Relaxed structures from a DFT study of SbBr3 adsorbed on bare Cu(111)

They can include metastable forms and reference structures, such as a clean host or a free molecule. Learned potentials proposed many of the starting structures, and made any amorphous part.

A slab (3 Br, 64 Cu and 1 Sb atoms), relaxed in r2SCAN+rVV10 with the first 32 atoms held:
68
Lattice="10.07 0 0 -5.035 8.7209 0 0 0 27" pbc="T T F"
Cu 0 1.454 5
Cu 2.518 1.454 5
Cu 5.035 1.454 5
Cu 7.553 1.454 5
Cu -1.259 3.634 5
Cu 1.259 3.634 5
Cu 3.776 3.634 5
Cu 6.294 3.634 5
Cu -2.518 5.814 5
Cu 0 5.814 5
Cu 2.518 5.814 5
Cu 5.035 5.814 5
Cu -3.776 7.994 5
Cu -1.259 7.994 5
Cu 1.259 7.994 5
Cu 3.776 7.994 5
Cu 1.259 0.727 7.056
Cu 3.776 0.727 7.056
Cu 6.294 0.727 7.056
Cu 8.811 0.727 7.056
Cu 0 2.907 7.056
Cu 2.518 2.907 7.056
Cu 5.035 2.907 7.056
Cu 7.553 2.907 7.056
Cu -1.259 5.087 7.056
Cu 1.259 5.087 7.056
Cu 3.776 5.087 7.056
Cu 6.294 5.087 7.056
Cu -2.518 7.267 7.056
Cu 0 7.267 7.056
Cu 2.518 7.267 7.056
Cu 5.035 7.267 7.056
Cu 2.49 0.001 9.148
Cu 5.008 0.024 9.118
Cu 7.528 0.004 9.141
Cu 10.043 0.012 9.102
Cu 1.232 2.192 9.074
Cu 3.753 2.188 9.111
Cu 6.271 2.187 9.111
Cu 8.794 2.192 9.076
Cu -0.023 4.393 9.1
Cu 2.516 4.366 9.097
Cu 5.009 4.381 9.126
Cu 7.507 4.364 9.096
Cu -1.263 6.551 9.112
Cu 1.224 6.554 9.107
Cu 3.759 6.557 9.093
Cu 6.265 6.559 9.098
Cu -0.035 1.451 11.125
Cu 2.449 1.48 11.135
Cu 7.553 1.477 11.135
Cu -1.351 3.673 11.095
Cu 1.282 3.672 11.09
Cu -2.555 5.826 11.082
Cu 2.489 5.824 11.081
Cu 5.001 5.814 11.144
Cu 5.004 1.447 11.154
Cu 3.723 3.656 11.169
Cu 6.278 3.66 11.17
Cu -3.8 8.02 11.174
Cu -1.319 8.007 11.158
Cu 1.252 8.012 11.155
Cu 3.725 8.012 11.161
Cu -0.031 5.763 11.25
Sb -0.034 3.05 13.111
Br 5.011 2.913 13.179
Br 4.988 7.204 13.186
Br -0.016 7.426 13.188

A slab (3 Br, 64 Cu and 1 Sb atoms), relaxed in rev-vdW-DF2 with the first 32 atoms held:
68
Lattice="10.204 0 0 -5.102 8.8369 0 0 0 27.3591" pbc="T T F"
Cu 0 1.473 5.066
Cu 2.551 1.473 5.066
Cu 5.102 1.473 5.066
Cu 7.653 1.473 5.066
Cu -1.276 3.682 5.066
Cu 1.276 3.682 5.066
Cu 3.826 3.682 5.066
Cu 6.378 3.682 5.066
Cu -2.551 5.891 5.066
Cu 0 5.891 5.066
Cu 2.551 5.891 5.066
Cu 5.102 5.891 5.066
Cu -3.826 8.1 5.066
Cu -1.276 8.1 5.066
Cu 1.276 8.1 5.066
Cu 3.826 8.1 5.066
Cu 1.276 0.737 7.15
Cu 3.826 0.737 7.15
Cu 6.378 0.737 7.15
Cu 8.928 0.737 7.15
Cu 0 2.946 7.15
Cu 2.551 2.946 7.15
Cu 5.102 2.946 7.15
Cu 7.653 2.946 7.15
Cu -1.276 5.155 7.15
Cu 1.276 5.155 7.15
Cu 3.826 5.155 7.15
Cu 6.378 5.155 7.15
Cu -2.551 7.364 7.15
Cu 0 7.364 7.15
Cu 2.552 7.364 7.15
Cu 5.102 7.364 7.15
Cu 2.519 0.018 9.217
Cu 5.067 0.013 9.236
Cu 7.616 0.019 9.217
Cu 10.169 0.023 9.206
Cu 1.238 2.228 9.206
Cu 3.789 2.227 9.213
Cu 6.346 2.225 9.213
Cu 8.896 2.228 9.209
Cu -0.035 4.441 9.217
Cu 2.513 4.437 9.21
Cu 5.067 4.438 9.21
Cu 7.623 4.438 9.213
Cu -1.304 6.652 9.236
Cu 1.234 6.652 9.236
Cu 3.791 6.651 9.211
Cu 6.343 6.651 9.213
Cu -0.043 1.498 11.276
Cu 2.497 1.515 11.269
Cu 5.059 1.527 11.252
Cu 7.619 1.513 11.269
Cu -1.327 3.692 11.268
Cu 1.241 3.689 11.269
Cu 3.787 3.71 11.277
Cu 6.33 3.71 11.277
Cu -2.619 5.901 11.252
Cu -0.041 5.897 11.298
Cu 2.532 5.902 11.25
Cu 5.058 5.911 11.277
Cu -3.89 8.126 11.269
Cu -1.335 8.135 11.297
Cu 1.249 8.132 11.297
Cu 3.803 8.127 11.269
Br -0.034 5.2 13.796
Br -1.91 8.476 13.782
Br 1.866 8.485 13.787
Sb -0.021 7.384 15.292

A slab (3 Br, 64 Cu and 1 Sb atoms), relaxed in vdW-DF2 with the first 32 atoms held:
68
Lattice="10.6168 0 0 -5.3084 9.1944 0 0 0 28.4661" pbc="T T F"
Cu 0 1.533 5.271
Cu 2.655 1.533 5.271
Cu 5.308 1.533 5.271
Cu 7.963 1.533 5.271
Cu -1.327 3.831 5.271
Cu 1.327 3.831 5.271
Cu 3.981 3.831 5.271
Cu 6.636 3.831 5.271
Cu -2.655 6.13 5.271
Cu 0 6.13 5.271
Cu 2.655 6.13 5.271
Cu 5.308 6.13 5.271
Cu -3.981 8.428 5.271
Cu -1.327 8.428 5.271
Cu 1.327 8.428 5.271
Cu 3.981 8.428 5.271
Cu 1.327 0.766 7.439
Cu 3.981 0.766 7.439
Cu 6.636 0.766 7.439
Cu 9.289 0.766 7.439
Cu 0 3.065 7.439
Cu 2.655 3.065 7.439
Cu 5.308 3.065 7.439
Cu 7.963 3.065 7.439
Cu -1.327 5.363 7.439
Cu 1.327 5.363 7.439
Cu 3.981 5.363 7.439
Cu 6.636 5.363 7.439
Cu -2.655 7.662 7.439
Cu 0 7.662 7.439
Cu 2.655 7.662 7.439
Cu 5.308 7.662 7.439
Cu 2.629 0.015 9.587
Cu 5.284 0.014 9.593
Cu 7.939 0.015 9.588
Cu 10.592 0.017 9.582
Cu 1.3 2.312 9.582
Cu 3.955 2.314 9.585
Cu 6.613 2.313 9.585
Cu 9.268 2.312 9.583
Cu -0.024 4.611 9.588
Cu 2.629 4.61 9.585
Cu 5.283 4.612 9.588
Cu 7.938 4.61 9.585
Cu -1.352 6.91 9.593
Cu 1.302 6.91 9.592
Cu 3.958 6.911 9.584
Cu 6.609 6.911 9.585
Cu -0.025 1.547 11.746
Cu 2.624 1.555 11.735
Cu 5.283 1.558 11.727
Cu 7.942 1.553 11.736
Cu -1.355 3.838 11.736
Cu 1.306 3.838 11.736
Cu 3.957 3.847 11.745
Cu 6.609 3.847 11.745
Cu -2.689 6.139 11.727
Cu -0.024 6.139 11.741
Cu 2.638 6.139 11.727
Cu 5.282 6.143 11.746
Cu -4.016 8.443 11.736
Cu -1.358 8.447 11.741
Cu 1.308 8.445 11.739
Cu 3.965 8.443 11.736
Br -0.027 5.413 15.002
Br -1.99 8.836 14.987
Br 1.957 8.831 15.007
Sb -0.024 7.694 16.279

The free adsorbate (3 Br and 1 Sb atoms), relaxed in rev-vdW-DF2:
4
pbc="F F F"
Sb -0.574 -0.144 0.69
Br 1.591 1.075 1.151
Br -1.37 1.207 -1.288
Br 0.353 -2.138 -0.552

The free adsorbate (3 Br and 1 Sb atoms), relaxed in vdW-DF2:
4
pbc="F F F"
Sb -0.576 -0.145 0.69
Br 1.633 1.106 1.191
Br -1.417 1.243 -1.321
Br 0.359 -2.204 -0.561

A slab (3 Br, 64 Cu and 1 Sb atoms), relaxed in rev-vdW-DF2 with the first 32 atoms held:
68
Lattice="10.204 0 0 -5.102 8.8369 0 0 0 27.3591" pbc="T T F"
Cu 0 1.473 5.066
Cu 2.551 1.473 5.066
Cu 5.102 1.473 5.066
Cu 7.653 1.473 5.066
Cu -1.276 3.682 5.066
Cu 1.276 3.682 5.066
Cu 3.826 3.682 5.066
Cu 6.378 3.682 5.066
Cu -2.551 5.891 5.066
Cu 0 5.891 5.066
Cu 2.551 5.891 5.066
Cu 5.102 5.891 5.066
Cu -3.826 8.1 5.066
Cu -1.276 8.1 5.066
Cu 1.276 8.1 5.066
Cu 3.826 8.1 5.066
Cu 1.276 0.737 7.15
Cu 3.826 0.737 7.15
Cu 6.378 0.737 7.15
Cu 8.928 0.737 7.15
Cu 0 2.946 7.15
Cu 2.551 2.946 7.15
Cu 5.102 2.946 7.15
Cu 7.653 2.946 7.15
Cu -1.276 5.155 7.15
Cu 1.276 5.155 7.15
Cu 3.826 5.155 7.15
Cu 6.378 5.155 7.15
Cu -2.551 7.364 7.15
Cu 0 7.364 7.15
Cu 2.552 7.364 7.15
Cu 5.102 7.364 7.15
Cu 5.078 0.023 9.237
Cu 10.18 0.01 9.221
Cu 1.251 2.22 9.193
Cu 3.806 2.215 9.229
Cu 6.357 2.215 9.229
Cu 8.915 2.22 9.196
Cu -0.02 4.449 9.221
Cu 2.552 4.42 9.216
Cu 5.078 4.437 9.246
Cu 7.612 4.418 9.216
Cu -1.276 6.637 9.229
Cu 1.243 6.639 9.224
Cu 3.813 6.642 9.21
Cu 6.351 6.644 9.215
Cu 7.632 0.001 9.26
Cu -2.576 8.835 9.266
Cu -1.366 3.721 11.248
Cu 1.306 3.721 11.241
Cu -2.583 5.901 11.225
Cu 2.527 5.9 11.223
Cu -0.031 1.462 11.272
Cu 2.486 1.497 11.28
Cu 5.075 1.462 11.297
Cu 7.658 1.493 11.278
Cu 3.775 3.702 11.315
Cu 6.368 3.707 11.316
Cu 5.072 5.886 11.289
Cu -3.843 8.123 11.32
Cu -1.333 8.113 11.304
Cu 1.275 8.118 11.301
Cu 3.777 8.115 11.306
Cu -0.027 5.838 11.388
Br 5.084 2.945 13.341
Sb -0.028 3.07 13.274
Br 5.059 7.3 13.349
Br -0.01 7.504 13.349

A slab (3 Br, 64 Cu and 1 Sb atoms), relaxed in vdW-DF2 with the first 32 atoms held:
68
Lattice="10.6168 0 0 -5.3084 9.1944 0 0 0 28.4661" pbc="T T F"
Cu 0 1.533 5.271
Cu 2.655 1.533 5.271
Cu 5.308 1.533 5.271
Cu 7.963 1.533 5.271
Cu -1.327 3.831 5.271
Cu 1.327 3.831 5.271
Cu 3.981 3.831 5.271
Cu 6.636 3.831 5.271
Cu -2.655 6.13 5.271
Cu 0 6.13 5.271
Cu 2.655 6.13 5.271
Cu 5.308 6.13 5.271
Cu -3.981 8.428 5.271
Cu -1.327 8.428 5.271
Cu 1.327 8.428 5.271
Cu 3.981 8.428 5.271
Cu 1.327 0.766 7.439
Cu 3.981 0.766 7.439
Cu 6.636 0.766 7.439
Cu 9.289 0.766 7.439
Cu 0 3.065 7.439
Cu 2.655 3.065 7.439
Cu 5.308 3.065 7.439
Cu 7.963 3.065 7.439
Cu -1.327 5.363 7.439
Cu 1.327 5.363 7.439
Cu 3.981 5.363 7.439
Cu 6.636 5.363 7.439
Cu -2.655 7.662 7.439
Cu 0 7.662 7.439
Cu 2.655 7.662 7.439
Cu 5.308 7.662 7.439
Cu 5.299 0.02 9.615
Cu 10.603 0.008 9.6
Cu -1.321 2.307 9.566
Cu 1.308 2.308 9.561
Cu 3.973 2.298 9.6
Cu 6.625 2.299 9.599
Cu -0.007 4.621 9.604
Cu 2.662 4.579 9.591
Cu 5.297 4.612 9.624
Cu 7.941 4.574 9.595
Cu -1.31 6.903 9.595
Cu 1.3 6.904 9.592
Cu 3.985 6.905 9.574
Cu 6.615 6.91 9.582
Cu -2.669 9.179 9.639
Cu 2.645 9.18 9.63
Cu -2.666 6.129 11.65
Cu 2.647 6.129 11.645
Cu -0.014 1.496 11.74
Cu 2.599 1.545 11.714
Cu 5.299 1.507 11.739
Cu 7.991 1.537 11.707
Cu 1.389 3.873 11.741
Cu 5.297 6.108 11.739
Cu -1.411 3.868 11.755
Cu 3.936 3.852 11.773
Cu 6.657 3.858 11.775
Cu -0.01 6.062 11.822
Cu -3.967 8.446 11.779
Cu -1.385 8.443 11.764
Cu 1.362 8.449 11.761
Cu 3.937 8.434 11.762
Sb 0 3.123 13.804
Br 5.313 3.037 13.887
Br 5.283 7.56 13.903
Br 0.012 7.773 13.894
